Relaxed crystal structures

CaAl2O4 (P21/m), relaxed in PBE0:
{"group": "P2_1/m", "cell": {"a": 5.548, "b": 3.766, "c": 7.044, "beta": 101.39}, "sites": [["Ca", "2e", 0.2311, 0.25, 0.4275], ["Al", "2e", 0.3464, 0.25, 0.8715], ["Al", "2e", 0.8442, 0.25, 0.8878], ["O", "2e", 0.0425, 0.25, 0.6971], ["O", "2e", 0.1434, 0.25, 0.0745], ["O", "2e", 0.5568, 0.25, 0.6935], ["O", "2e", 0.642, 0.25, 0.0715]]}

BaAlO(BO3) (P21/c), relaxed in r2SCAN:
{"group": "P2_1/c", "cell": {"a": 5.13, "b": 5.833, "c": 12.645, "beta": 106.97}, "sites": [["Ba", "4e", 0.3583, 0.6153, 0.1275], ["Al", "4e", -0.0002, 0.1033, 0.1749], ["B", "4e", 0.7345, 0.8763, 0.9803], ["O", "4e", 0.9801, 0.3651, 0.2388], ["O", "4e", 0.7656, 1.0792, 0.0411], ["O", "4e", 0.3114, 0.1013, 0.1364], ["O", "4e", 0.7697, 0.6711, 1.0294]]}

CdAl2O4 (R-3), relaxed in r2SCAN:
{"group": "R-3", "cell": {"a": 14.25, "c": 9.579}, "sites": [["Cd", "18f", 0.1839, 0.9781, 0.7541], ["Al", "18f", 0.1984, 0.9909, 0.4169], ["Al", "18f", 0.1967, 0.9801, 0.0836], ["O", "18f", 0.1925, 0.1373, 0.7487], ["O", "18f", 0.3475, 0.0034, 0.7488], ["O", "18f", 0.1119, 0.8921, 0.952], ["O", "18f", 0.1194, 0.9047, 0.551]]}

CaLaAlO4 (I4mm), relaxed in LDA:
{"group": "I4mm", "cell": {"a": 3.66, "c": 12.105}, "sites": [["Ca", "2a", 0, 0, 0], ["La", "2a", 0, 0, 0.2842], ["Al", "2a", 0, 0, 0.6301], ["O", "2a", 0, 0, 0.4758], ["O", "2a", 0, 0, 0.8093], ["O", "4b", 0, 0.5, 0.1404]]}
